Relaxed crystal structures

Ni5Si (Cmmm), relaxed in r2SCAN+rVV10:
{"group": "Cmmm", "cell": {"a": 3.499, "b": 10.23, "c": 3.474}, "sites": [["Ni", "2a", 0, 0, 0], ["Ni", "4i", 0, 0.3346, 0], ["Ni", "4j", 0, 0.1633, 0.5], ["Si", "2c", 0.5, 0, 0.5]]}

Co8Ni (I4/mmm), relaxed in r2SCAN+rVV10:
{"group": "I4/mmm", "cell": {"a": 7.425, "c": 3.495}, "sites": [["Co", "8h", 0.3335, 0.3335, 0], ["Co", "8i", 0.3328, 0, 0], ["Ni", "2a", 0, 0, 0]]}

RhIr5 (P4/mmm), relaxed in r2SCAN+rVV10:
{"group": "P4/mmm", "cell": {"a": 2.705, "c": 11.476}, "sites": [["Rh", "1a", 0, 0, 0], ["Ir", "1d", 0.5, 0.5, 0.5], ["Ir", "2g", 0, 0, 0.3322], ["Ir", "2h", 0.5, 0.5, 0.1669]]}

Ti4Al3 (P6/mmm), relaxed in r2SCAN+rVV10:
{"group": "P6/mmm", "cell": {"a": 5.135, "c": 4.925}, "sites": [["Ti", "2c", "1/3", "2/3", 0], ["Ti", "2e", 0, 0, 0.2295], ["Al", "3g", 0.5, 0, 0.5]]}

Ti4Al3 (I4/mmm), relaxed in r2SCAN+rVV10:
{"group": "I4/mmm", "cell": {"a": 2.786, "c": 29.361}, "sites": [["Al", "2a", 0, 0, 0], ["Al", "4e", 0, 0, 0.1396], ["Ti", "4e", 0, 0, 0.2885], ["Ti", "4e", 0, 0, 0.4309]]}

Co3Ni (Pm-3m), relaxed in r2SCAN+rVV10:
{"group": "Pm-3m", "cell": {"a": 3.486}, "sites": [["Ni", "1a", 0, 0, 0], ["Co", "3c", 0, 0.5, 0.5]]}
